Relaxed structures from a DFT study of interstitial O in amorphous In-Ga-Zn oxide (In:Ga:Zn = 3:2:1)

They can include metastable forms and reference structures, such as a clean host or a free molecule. Learned potentials proposed many of the starting structures, and made any amorphous part.

A periodic cell (Ga24In36O103Zn12), relaxed in r2SCAN:
175
Lattice="13.0773 0 0 0 13.0773 0 0 0 13.0773" pbc="T T T"
In 3.196 10.822 0.037
O 7.26 1.105 0.055
In 1.101 3.955 0.294
In 10.572 9.383 0.527
O 0.874 10.476 0.54
Ga 11.793 1.322 0.669
O 5.161 7.058 0.694
In 8.753 12.785 0.821
In 8.933 5.132 0.923
O 12.595 8.187 0.914
O 3.121 8.882 0.938
O 2.986 4.821 1.055
O 2.78 12.503 1.157
O 1.895 2.235 1.331
O 7.686 11.123 1.323
O 13.063 0.188 1.442
O 4.873 1.352 1.541
Zn 7.763 8.415 1.5
Ga 1.264 8.762 1.601
In 6.783 2.267 1.809
O 5.435 3.964 1.839
O 10.882 10.914 2.016
O 11.335 2.443 2.07
O 0.251 4.599 2.092
O 10.462 5.81 2.128
Ga 4.543 8.318 2.146
In 12.4 6.464 2.209
O 7.854 6.561 2.201
In 12.888 11.346 2.234
In 3.614 2.876 2.34
O 8.442 3.559 2.274
O 6.175 9.212 2.29
O 1.416 7.049 2.431
O 9.584 8.631 2.429
Zn 4.221 12.717 2.46
O 8.939 0.701 2.591
In 6.029 5.772 2.631
Ga 2.691 5.744 2.662
Zn 1.313 0.831 2.905
Ga 9.686 2.35 2.854
Ga 12.603 3.328 3.147
O 0.683 9.655 3.119
Ga 6.826 10.852 3.087
O 4.238 6.727 3.188
O 5.972 12.511 3.244
O 3.459 10.684 3.364
Ga 10.022 10.098 3.489
O 3.164 0.958 3.614
O 3.822 9.276 3.744
O 2.936 4.269 3.85
In 9.521 6.845 3.759
O 6.639 2.205 3.938
O 0.605 2.19 4.031
O 8.576 11.105 3.976
O 0.581 12.294 4.046
O 11.815 7.021 4.21
Zn 9.23 13.007 4.383
O 6.328 5.076 4.549
Zn 1.882 10.747 4.538
O 11.701 3.923 4.584
Zn 12.809 8.678 4.583
Ga 6.26 0.575 4.667
O 9.436 2.261 4.664
In 7.871 3.729 4.86
O 11.187 9.782 4.86
O 6.243 10.433 4.936
Zn 1.762 3.335 5.099
O 9.275 5.332 5.208
Ga 3.244 0.517 5.374
O 8.748 8.23 5.359
Ga 4.905 9.303 5.355
O 10.897 13.045 5.358
Ga 12.726 12.785 5.533
In 4.749 5.75 5.636
O 5.72 7.663 5.65
O 7.697 13.046 5.721
In 11.863 5.525 5.838
O 1.061 9.463 5.822
O 4.955 0.841 5.935
In 11.075 2.312 5.923
O 2.92 6.443 6.042
Zn 7.771 10.938 5.956
O 2.692 11.981 5.956
O 2.493 1.886 6.434
Ga 7.324 7.923 6.503
O 12.766 1.261 6.599
In 10.324 8.936 6.59
Zn 2.353 8.136 6.665
O 0.869 3.839 6.785
O 0.264 6.619 6.756
O 3.82 9.524 6.838
O 8.034 3.301 6.964
O 12.664 11.692 7.042
O 9.358 10.811 7.107
O 4.905 4.319 7.239
Zn 1.755 5.452 7.244
O 10.989 3.91 7.263
O 10.801 6.924 7.259
In 7.917 1.14 7.441
In 9.378 5.269 7.406
Ga 0.509 10.135 7.493
Ga 3.468 11.332 7.497
Ga 0.941 2.17 7.576
In 4.216 2.189 7.608
O 7.708 6.476 7.615
In 10.763 12.352 7.612
O 9.996 1.234 7.655
O 7.126 9.351 7.686
O 11.927 9.24 7.998
Zn 6.604 3.678 8.133
Ga 12.56 7.422 8.217
O 1.26 8.489 8.342
O 6.1 1.656 8.36
O 5.065 11.223 8.443
O 3.679 0.221 8.559
O 1.915 11.03 8.579
O 7.586 12.642 8.893
O 2.425 5.912 8.953
O 5.343 7.213 8.982
Ga 5.558 12.924 9.042
In 5.45 9.295 9.128
In 8.382 10.631 9.091
In 10.355 2.708 9.159
In 4.36 5.267 9.228
O 0.95 1.434 9.279
O 3.654 3.22 9.323
Ga 7.015 6.58 9.312
O 9.667 4.798 9.498
O 10.443 11.567 9.558
O 6.488 4.785 9.671
O 9.564 8.984 9.742
O 12.549 6.626 9.909
Zn 11.301 9.803 9.873
In 2.09 12.78 9.916
O 12.158 3.389 10.02
O 8.434 2.479 10.114
In 2.052 9.256 10.097
O 11.08 0.948 10.353
O 6.947 9.924 10.496
Ga 12.732 1.731 10.694
In 1.546 5.595 10.729
O 5.805 0.13 10.83
O 7.952 6.739 10.847
O 4.053 9.091 10.763
O 13.023 9.537 10.771
In 7.747 0.781 10.943
In 11.354 5.102 10.898
Ga 3.345 2.673 11.008
In 8.151 4.423 11.037
Ga 9.015 8.146 11.262
O 2.144 11.044 11.318
Ga 10.55 12.463 11.295
O 4.009 5.674 11.352
O 0.36 12.873 11.419
O 3.014 0.872 11.513
O 1.868 3.661 11.456
O 1.811 7.596 11.576
O 8.646 12.116 11.721
In 12.757 7.685 11.901
Ga 0.184 11.026 11.938
O 4.781 2.797 12.126
O 10.663 7.813 12.124
In 3.882 7.583 12.191
O 11.354 10.976 12.203
O 9.904 4.572 12.264
O 13.042 5.523 12.265
In 6.981 10.694 12.41
O 12.934 2.183 12.562
In 5.017 0.664 12.657
O 8.448 9.064 12.819
O 7.166 4.632 12.864
In 5.036 4.715 12.926
O 10.44 0.467 12.966
O 5.139 11.54 12.992
In 1.556 0.668 13.052

A periodic cell (Ga24In36O103Zn12), relaxed in HSE06:
175
Lattice="13.0773 0 0 0 13.0773 0 0 0 13.0773" pbc="T T T"
In 3.208 10.827 0.006
O 7.244 1.127 0.067
In 1.09 3.953 0.284
In 10.574 9.385 0.525
O 0.867 10.49 0.537
O 5.142 7.081 0.64
Ga 11.796 1.315 0.676
In 8.728 12.827 0.817
In 8.935 5.128 0.929
O 12.614 8.17 0.902
O 3.113 8.906 0.92
O 2.971 4.817 1.046
O 2.824 12.517 1.097
O 1.88 2.235 1.311
O 7.687 11.157 1.314
O 13.071 0.179 1.442
Zn 7.764 8.38 1.506
O 4.869 1.375 1.55
Ga 1.269 8.76 1.595
In 6.756 2.32 1.778
O 5.423 3.996 1.843
O 0.199 4.601 2.046
O 10.913 10.858 2.022
O 11.332 2.437 2.072
O 10.451 5.835 2.124
Ga 4.553 8.319 2.098
O 8.46 3.522 2.209
O 7.832 6.53 2.227
In 12.395 6.471 2.208
O 6.181 9.222 2.249
In 12.896 11.341 2.231
In 3.587 2.895 2.299
O 1.417 7.045 2.426
O 9.574 8.609 2.434
Zn 4.209 12.738 2.466
O 9.024 0.655 2.602
Ga 2.702 5.753 2.648
In 6.026 5.754 2.71
Zn 1.288 0.844 2.914
Ga 9.678 2.331 2.85
Ga 12.581 3.348 3.139
O 4.249 6.741 3.14
O 0.688 9.656 3.108
Ga 6.832 10.848 3.073
O 5.957 12.492 3.256
O 3.459 10.658 3.401
Ga 10.023 10.071 3.484
O 3.138 0.95 3.613
O 3.849 9.282 3.712
O 2.907 4.261 3.806
In 9.527 6.829 3.769
O 6.704 2.191 3.901
O 0.591 2.217 4.012
O 8.586 11.088 3.963
O 0.554 12.288 4.054
O 11.822 7.008 4.209
Zn 9.246 12.981 4.386
Ga 6.269 0.585 4.645
O 11.716 3.945 4.597
O 6.281 5.012 4.598
Zn 12.809 8.685 4.566
Zn 1.878 10.757 4.558
O 9.456 2.285 4.66
In 7.866 3.707 4.898
O 11.178 9.762 4.86
O 6.273 10.389 4.916
Zn 1.761 3.331 5.088
O 9.226 5.329 5.205
Ga 4.913 9.287 5.324
Ga 3.256 0.532 5.374
O 8.761 8.22 5.38
O 10.884 13.038 5.397
Ga 12.708 12.779 5.545
In 4.791 5.759 5.746
O 5.742 7.656 5.659
O 7.695 13.044 5.71
In 11.894 5.529 5.849
O 1.045 9.469 5.829
O 4.965 0.887 5.901
In 11.073 2.327 5.928
Zn 7.786 10.937 5.932
O 2.703 12.003 5.964
O 2.951 6.44 6.063
O 2.508 1.891 6.447
Ga 7.338 7.932 6.521
O 12.766 1.276 6.571
In 10.333 8.934 6.59
Zn 2.348 8.141 6.66
O 0.889 3.835 6.786
O 0.277 6.615 6.773
O 3.812 9.532 6.782
O 8.029 3.274 6.979
O 9.355 10.8 7.109
O 12.648 11.699 7.059
O 10.814 6.919 7.237
O 10.984 3.916 7.254
O 4.92 4.315 7.293
Zn 1.769 5.449 7.258
In 7.911 1.113 7.434
In 9.39 5.275 7.399
Ga 0.5 10.14 7.496
Ga 3.461 11.308 7.489
Ga 0.941 2.164 7.563
In 4.215 2.178 7.634
O 7.726 6.478 7.622
In 10.746 12.347 7.617
O 9.982 1.228 7.67
O 7.123 9.341 7.714
O 11.924 9.235 8.001
Zn 6.615 3.637 8.181
Ga 12.566 7.428 8.22
O 6.103 1.635 8.343
O 1.26 8.497 8.346
O 5.034 11.202 8.47
O 3.686 0.22 8.565
O 1.909 11.036 8.572
O 7.563 12.628 8.891
O 2.442 5.876 8.972
O 5.358 7.21 8.998
In 8.376 10.628 9.089
Ga 5.549 12.907 9.054
In 10.333 2.695 9.168
In 5.466 9.292 9.162
O 0.94 1.424 9.265
In 4.377 5.257 9.261
Ga 7.028 6.574 9.312
O 3.704 3.208 9.358
O 9.67 4.782 9.486
O 10.418 11.574 9.555
O 6.508 4.789 9.688
O 9.553 8.998 9.754
O 12.53 6.632 9.905
Zn 11.291 9.816 9.882
In 2.095 12.787 9.912
O 12.13 3.365 10.016
In 2.036 9.267 10.096
O 8.436 2.486 10.155
O 11.071 0.938 10.362
O 6.95 9.947 10.512
Ga 12.723 1.713 10.69
In 1.557 5.597 10.737
O 4.031 9.08 10.739
O 5.783 0.197 10.827
O 7.971 6.749 10.838
O 13.021 9.537 10.781
In 11.364 5.087 10.873
In 7.721 0.798 10.953
Ga 3.35 2.684 11.037
In 8.169 4.444 11.045
Ga 9.02 8.155 11.271
O 2.146 11.044 11.306
Ga 10.532 12.467 11.302
O 4.016 5.675 11.358
O 0.375 12.87 11.415
O 3.005 0.882 11.512
O 1.865 3.67 11.456
O 1.806 7.594 11.56
O 8.628 12.152 11.726
In 12.756 7.678 11.893
Ga 0.179 11.03 11.94
O 10.676 7.859 12.123
O 4.753 2.813 12.187
O 13.045 5.52 12.23
In 3.87 7.589 12.162
O 11.347 10.981 12.19
O 9.908 4.643 12.253
In 6.998 10.696 12.425
O 12.927 2.168 12.555
In 4.994 0.662 12.671
O 8.449 9.063 12.83
O 7.174 4.642 12.861
In 5.051 4.749 12.933
O 5.146 11.538 12.941
O 10.442 0.456 12.982
In 1.551 0.666 13.046

A periodic cell (Ga24In36O103Zn12, charge -1, net moment 1 μB), relaxed in r2SCAN:
175
Lattice="13.0773 0 0 0 13.0773 0 0 0 13.0773" pbc="T T T"
O 7.283 1.047 0.083
In 3.2 10.79 0.178
In 1.056 3.958 0.285
O 5.34 6.716 0.435
In 10.569 9.373 0.559
O 0.933 10.494 0.602
Ga 11.772 1.26 0.7
O 3.045 12.77 0.763
In 8.957 5.116 0.919
O 12.591 8.197 0.924
In 8.703 12.714 0.877
O 2.907 4.841 1.027
O 3.157 8.786 1.043
O 1.854 2.251 1.328
O 0.028 0.149 1.435
O 7.668 11.009 1.391
Zn 7.706 8.476 1.546
O 4.929 1.398 1.555
In 6.779 2.438 1.632
Ga 1.249 8.742 1.612
O 5.376 4.031 1.797
O 11.328 2.403 2.082
O 0.193 4.61 2.074
O 10.453 5.822 2.147
O 7.861 6.576 2.136
O 10.916 10.878 2.07
In 12.376 6.485 2.25
In 3.606 2.91 2.285
O 8.51 3.531 2.261
In 12.913 11.335 2.316
O 6.051 9.175 2.417
In 5.951 5.917 2.454
O 1.367 7.05 2.483
O 9.553 8.638 2.458
Zn 4.23 12.809 2.468
O 9.11 0.556 2.639
Ga 2.657 5.755 2.626
Ga 4.285 8.628 2.616
O 3.194 11.135 2.617
Zn 1.274 0.868 2.911
Ga 9.671 2.265 2.874
Ga 12.556 3.349 3.142
O 4.173 6.799 3.098
O 0.717 9.63 3.158
Ga 6.796 10.822 3.176
O 5.979 12.49 3.289
Ga 10.024 10.082 3.532
O 3.126 1.017 3.587
O 6.713 2.214 3.82
O 2.942 4.298 3.838
In 9.479 6.841 3.759
O 0.565 2.222 4.028
O 8.556 11.045 4.048
O 0.635 12.294 4.084
O 11.799 7.046 4.242
O 3.628 9.278 4.203
O 6.299 5.122 4.385
Zn 2.125 10.611 4.413
Zn 9.237 12.935 4.448
Ga 6.311 0.632 4.623
O 11.665 3.951 4.582
Zn 12.844 8.686 4.646
O 9.422 2.248 4.683
In 7.832 3.75 4.795
O 11.204 9.783 4.897
O 6.207 10.415 5.024
Zn 1.781 3.312 5.07
O 9.215 5.333 5.202
Ga 3.279 0.484 5.324
O 8.75 8.209 5.381
O 10.899 12.977 5.405
In 4.743 5.724 5.541
Ga 12.73 12.742 5.548
Ga 4.899 9.282 5.558
O 5.728 7.625 5.718
O 7.683 13.05 5.746
O 4.969 0.969 5.846
In 11.867 5.537 5.846
O 2.947 11.857 5.841
In 11.069 2.31 5.914
O 1.115 9.476 5.857
Zn 7.738 10.918 6.031
O 2.953 6.441 6.079
O 2.468 1.812 6.404
Ga 7.34 7.884 6.538
O 12.751 1.255 6.571
In 10.321 8.921 6.61
Zn 2.376 8.135 6.71
O 0.897 3.817 6.763
O 0.272 6.629 6.758
O 8.002 3.302 6.934
O 3.899 9.452 7.13
O 9.359 10.801 7.148
O 12.696 11.704 7.098
O 4.918 4.315 7.188
Zn 1.753 5.438 7.229
O 10.998 3.905 7.257
O 10.801 6.904 7.263
In 9.369 5.231 7.391
In 7.913 1.139 7.467
Ga 0.532 10.13 7.511
Ga 3.524 11.364 7.539
Ga 0.933 2.145 7.551
In 4.209 2.186 7.553
In 10.771 12.335 7.647
O 9.997 1.222 7.653
O 7.745 6.471 7.679
O 7.13 9.348 7.673
O 11.928 9.237 8.006
Zn 6.593 3.677 8.133
Ga 12.574 7.426 8.229
O 6.078 1.651 8.353
O 1.254 8.494 8.386
O 3.666 0.196 8.505
O 5.143 11.264 8.462
O 1.943 11.039 8.58
O 2.382 5.923 8.942
O 5.372 7.18 8.987
O 7.608 12.659 8.955
In 5.407 9.275 9.083
In 8.371 10.614 9.124
Ga 5.56 12.956 9.078
O 0.902 1.395 9.243
In 10.337 2.671 9.166
In 4.336 5.287 9.15
O 3.632 3.232 9.262
Ga 7.024 6.541 9.368
O 9.659 4.752 9.488
O 10.446 11.534 9.595
O 6.475 4.748 9.703
O 9.561 8.952 9.773
O 12.516 6.649 9.917
Zn 11.304 9.769 9.892
In 2.06 12.754 9.895
O 12.138 3.352 10.004
O 8.42 2.421 10.116
In 2.073 9.238 10.146
O 11.042 0.916 10.377
O 6.934 9.858 10.477
Ga 12.702 1.694 10.676
In 1.642 5.597 10.786
O 4.068 9.008 10.767
O 13.027 9.522 10.801
O 5.756 0.18 10.866
In 11.375 5.088 10.858
O 7.963 6.673 10.909
In 7.725 0.75 11.019
Ga 3.324 2.687 10.95
In 8.177 4.352 11.042
O 3.908 5.63 11.274
Ga 9.016 8.104 11.292
Ga 10.543 12.422 11.338
O 2.948 0.905 11.386
O 1.814 3.612 11.436
O 2.16 11.01 11.375
O 0.332 12.84 11.39
O 1.821 7.603 11.657
O 8.628 12.05 11.761
In 12.751 7.664 11.908
Ga 0.217 11.004 11.974
O 4.714 2.757 12.132
O 13.049 5.513 12.239
O 10.661 7.806 12.162
O 9.934 4.603 12.25
In 3.923 7.535 12.251
O 11.378 10.952 12.255
In 6.98 10.625 12.4
O 12.873 2.15 12.559
In 4.858 0.568 12.69
In 5.075 4.688 12.816
O 8.434 9.032 12.838
O 7.227 4.318 12.905
O 5.163 11.427 12.949
O 10.413 0.403 13.006
In 1.506 0.744 12.966

A periodic cell (Ga24In36O103Zn12, charge -1, net moment 1 μB), relaxed in HSE06:
175
Lattice="13.0773 0 0 0 13.0773 0 0 0 13.0773" pbc="T T T"
O 7.285 1.075 0.096
In 3.205 10.795 0.145
In 1.052 3.953 0.279
O 5.319 6.711 0.437
In 10.569 9.377 0.56
O 0.932 10.495 0.596
Ga 11.78 1.254 0.702
O 3.044 12.762 0.738
In 8.96 5.111 0.917
O 12.607 8.179 0.915
In 8.693 12.753 0.875
O 2.89 4.832 1.03
O 3.159 8.81 1.036
O 1.849 2.247 1.306
O 0.034 0.141 1.431
O 7.666 11.057 1.378
O 4.915 1.409 1.547
Zn 7.699 8.44 1.544
Ga 1.254 8.737 1.608
In 6.763 2.43 1.652
O 5.378 4.026 1.779
O 0.14 4.608 2.029
O 11.327 2.392 2.085
O 10.439 5.847 2.141
O 10.948 10.832 2.074
In 3.586 2.925 2.249
O 8.512 3.504 2.208
O 7.841 6.549 2.151
In 12.37 6.487 2.248
In 12.926 11.33 2.309
O 6.058 9.193 2.39
In 5.94 5.89 2.473
O 1.366 7.042 2.476
O 9.539 8.627 2.462
Zn 4.233 12.827 2.472
O 9.129 0.553 2.643
Ga 2.663 5.759 2.62
Ga 4.299 8.626 2.6
O 3.176 11.15 2.614
Zn 1.268 0.869 2.916
Ga 9.666 2.265 2.867
Ga 12.545 3.36 3.133
O 4.179 6.805 3.073
O 0.727 9.63 3.149
Ga 6.806 10.828 3.165
O 5.97 12.484 3.307
Ga 10.024 10.064 3.528
O 3.117 1.014 3.592
O 6.751 2.203 3.82
O 2.921 4.287 3.802
In 9.474 6.832 3.761
O 0.565 2.241 4.003
O 8.568 11.044 4.031
O 0.602 12.293 4.084
O 11.807 7.036 4.236
O 3.661 9.302 4.178
O 6.262 5.082 4.398
Zn 2.124 10.593 4.441
Zn 9.241 12.934 4.444
Ga 6.312 0.635 4.627
O 11.691 3.967 4.593
Zn 12.844 8.691 4.63
O 9.442 2.278 4.675
In 7.822 3.743 4.823
O 11.195 9.764 4.895
O 6.236 10.389 5.014
Zn 1.784 3.304 5.062
O 9.181 5.334 5.195
Ga 3.286 0.488 5.327
O 8.759 8.205 5.395
O 10.878 12.967 5.435
Ga 4.91 9.279 5.544
Ga 12.706 12.739 5.55
In 4.774 5.734 5.602
O 5.744 7.626 5.727
O 7.685 13.056 5.744
O 4.971 0.991 5.837
In 11.883 5.549 5.848
O 2.961 11.863 5.846
In 11.065 2.333 5.92
O 1.106 9.467 5.868
Zn 7.758 10.923 6.012
O 2.976 6.436 6.102
O 2.479 1.801 6.417
O 12.745 1.268 6.54
Ga 7.351 7.896 6.551
In 10.328 8.922 6.608
Zn 2.384 8.135 6.726
O 0.926 3.805 6.767
O 0.274 6.616 6.784
O 7.997 3.286 6.938
O 3.905 9.456 7.106
O 12.678 11.706 7.1
O 10.996 3.92 7.243
O 4.924 4.316 7.215
Zn 1.761 5.434 7.247
O 10.804 6.907 7.242
O 9.358 10.788 7.153
In 9.38 5.238 7.383
In 7.91 1.125 7.467
Ga 0.93 2.133 7.537
Ga 0.527 10.135 7.514
Ga 3.518 11.346 7.542
In 4.207 2.174 7.572
In 10.754 12.33 7.646
O 9.988 1.221 7.668
O 7.761 6.473 7.676
O 7.126 9.341 7.702
O 11.928 9.234 8.006
Zn 6.592 3.655 8.153
Ga 12.57 7.431 8.235
O 6.081 1.638 8.343
O 1.255 8.504 8.399
O 3.674 0.194 8.512
O 5.107 11.246 8.508
O 1.933 11.05 8.573
O 7.586 12.65 8.946
O 2.394 5.898 8.965
O 5.382 7.181 8.997
In 5.418 9.272 9.117
In 8.364 10.615 9.125
Ga 5.559 12.944 9.09
O 0.89 1.382 9.229
In 10.319 2.655 9.18
In 4.349 5.286 9.165
O 3.668 3.23 9.278
Ga 7.035 6.541 9.358
O 9.666 4.734 9.473
O 10.431 11.544 9.589
O 6.492 4.756 9.704
O 9.551 8.977 9.791
O 12.471 6.668 9.918
Zn 11.299 9.783 9.897
In 2.062 12.758 9.889
O 12.117 3.327 10
O 8.426 2.429 10.154
In 2.064 9.231 10.157
O 11.037 0.909 10.39
O 6.935 9.886 10.494
Ga 12.697 1.676 10.671
In 11.39 5.072 10.836
In 1.675 5.598 10.809
O 4.054 8.986 10.766
O 13.025 9.515 10.814
O 5.748 0.222 10.869
O 7.982 6.691 10.887
In 7.704 0.774 11.038
Ga 3.327 2.692 10.959
In 8.199 4.38 11.036
O 3.925 5.63 11.28
Ga 9.017 8.121 11.302
Ga 10.527 12.424 11.342
O 2.937 0.913 11.376
O 1.822 3.621 11.442
O 2.16 11 11.362
O 0.349 12.831 11.386
O 1.822 7.595 11.659
O 8.614 12.088 11.762
In 12.746 7.653 11.902
Ga 0.213 11.002 11.973
O 4.701 2.766 12.152
O 9.942 4.662 12.236
O 13.06 5.507 12.203
O 10.666 7.851 12.168
O 11.373 10.956 12.244
In 3.924 7.53 12.251
In 6.99 10.642 12.413
O 12.875 2.133 12.55
In 4.833 0.571 12.689
In 5.108 4.693 12.803
O 8.425 9.039 12.849
O 7.24 4.369 12.876
O 5.161 11.43 12.919
O 10.42 0.392 13.022
In 1.507 0.737 12.96

A periodic cell (Ga24In36O103Zn12, charge -2), relaxed in r2SCAN:
175
Lattice="13.0773 0 0 0 13.0773 0 0 0 13.0773" pbc="T T T"
O 7.306 1.065 0.083
In 1.071 3.978 0.282
In 3.207 10.789 0.254
O 5.397 6.713 0.356
In 10.573 9.38 0.56
O 0.9 10.514 0.614
Ga 11.777 1.253 0.704
O 3.064 12.812 0.728
In 8.934 5.125 0.922
O 12.581 8.198 0.919
O 3.081 8.692 0.946
In 8.687 12.718 0.886
O 2.897 4.899 1.01
O 1.869 2.278 1.321
O 0.041 0.155 1.44
O 7.664 11.005 1.399
O 4.954 1.402 1.571
In 6.767 2.488 1.603
Zn 7.695 8.514 1.565
Ga 1.249 8.72 1.591
O 5.369 4.088 1.797
O 0.136 4.596 2.034
O 11.325 2.371 2.104
O 10.431 5.829 2.15
O 7.851 6.595 2.125
O 10.922 10.882 2.078
In 12.356 6.478 2.242
In 3.629 2.913 2.271
O 8.517 3.532 2.264
In 12.921 11.332 2.324
In 5.894 6.038 2.419
Zn 4.216 12.67 2.442
O 1.321 7.039 2.511
O 9.554 8.648 2.461
O 6.064 9.165 2.505
O 3.534 10.776 2.462
Ga 2.697 5.826 2.613
O 9.11 0.539 2.655
Ga 4.181 8.952 2.708
Zn 1.291 0.868 2.899
Ga 9.659 2.252 2.88
O 4.146 6.937 3.04
Ga 12.561 3.339 3.134
O 0.771 9.636 3.154
Ga 6.779 10.812 3.207
O 5.985 12.488 3.293
Ga 10.019 10.091 3.535
O 3.138 0.908 3.556
O 6.711 2.237 3.814
O 2.969 4.32 3.815
In 9.454 6.851 3.752
O 0.61 2.242 4.006
O 8.542 11.031 4.068
O 0.654 12.285 4.083
O 11.78 7.062 4.233
O 6.302 5.17 4.341
Zn 2.2 10.533 4.426
O 3.553 9.087 4.472
Zn 9.227 12.922 4.46
Ga 6.308 0.65 4.603
O 11.681 3.944 4.582
Zn 12.851 8.691 4.621
O 9.416 2.259 4.69
In 7.819 3.777 4.776
O 11.212 9.795 4.89
Zn 1.808 3.338 5.056
O 6.17 10.428 5.076
O 9.222 5.34 5.202
Ga 3.285 0.452 5.312
O 8.755 8.21 5.393
O 10.898 12.959 5.4
In 4.746 5.731 5.516
Ga 12.731 12.717 5.539
Ga 4.925 9.243 5.662
O 7.675 13.062 5.744
O 4.965 0.981 5.827
In 11.846 5.553 5.824
O 5.758 7.594 5.804
O 2.969 11.824 5.847
In 11.069 2.31 5.909
O 1.082 9.472 5.868
O 2.962 6.421 6.094
Zn 7.719 10.92 6.054
O 2.472 1.793 6.377
O 12.756 1.247 6.534
Ga 7.375 7.874 6.581
Zn 2.391 8.149 6.644
In 10.335 8.927 6.603
O 0.266 6.618 6.745
O 0.914 3.8 6.752
O 8.002 3.319 6.927
O 9.357 10.802 7.149
O 12.695 11.704 7.105
O 4.926 4.316 7.171
Zn 1.745 5.433 7.22
O 3.917 9.433 7.246
O 11.007 3.897 7.257
O 10.801 6.904 7.256
In 9.38 5.217 7.398
In 7.916 1.15 7.463
Ga 0.939 2.125 7.525
In 4.206 2.192 7.53
Ga 0.529 10.124 7.523
O 10.002 1.221 7.647
Ga 3.538 11.361 7.561
In 10.768 12.331 7.646
O 7.786 6.474 7.725
O 7.135 9.354 7.69
O 11.92 9.236 8.012
Zn 6.589 3.684 8.13
Ga 12.588 7.425 8.222
O 6.077 1.659 8.33
O 1.251 8.491 8.38
O 3.661 0.198 8.491
O 5.165 11.282 8.481
O 1.94 11.043 8.585
O 2.372 5.911 8.928
O 5.389 7.169 8.997
O 7.614 12.673 8.961
In 4.331 5.3 9.139
In 5.392 9.271 9.1
In 8.364 10.619 9.131
Ga 5.558 12.98 9.081
O 0.884 1.38 9.218
In 10.347 2.663 9.167
O 3.645 3.238 9.248
Ga 7.03 6.529 9.399
O 9.668 4.74 9.495
O 10.442 11.537 9.595
O 6.479 4.735 9.716
O 9.555 8.957 9.783
O 12.501 6.642 9.906
Zn 11.298 9.773 9.897
In 2.057 12.75 9.898
O 12.141 3.343 10.012
O 8.425 2.414 10.105
In 2.075 9.243 10.144
O 11.036 0.915 10.386
O 6.938 9.844 10.483
Ga 12.705 1.682 10.678
In 1.63 5.595 10.77
O 4.058 8.982 10.76
O 13.021 9.534 10.796
O 5.741 0.262 10.856
Ga 3.319 2.702 10.937
In 11.374 5.08 10.867
O 7.978 6.657 10.934
In 7.724 0.754 11.029
In 8.185 4.332 11.047
O 3.886 5.628 11.261
Ga 9.011 8.107 11.301
Ga 10.537 12.421 11.344
O 2.931 0.927 11.351
O 1.797 3.611 11.422
O 2.159 11.007 11.396
O 0.327 12.848 11.385
O 1.79 7.589 11.61
O 8.624 12.05 11.76
In 12.744 7.668 11.894
Ga 0.227 11.009 11.979
O 4.682 2.77 12.152
O 13.037 5.516 12.234
O 10.659 7.808 12.164
O 9.93 4.601 12.262
In 3.881 7.532 12.279
O 11.375 10.952 12.252
In 6.978 10.622 12.404
O 12.872 2.148 12.563
In 4.832 0.571 12.698
In 5.076 4.7 12.801
O 8.439 9.038 12.846
O 7.228 4.271 12.908
O 5.165 11.442 12.882
O 10.412 0.394 13.019
In 1.517 0.759 12.958
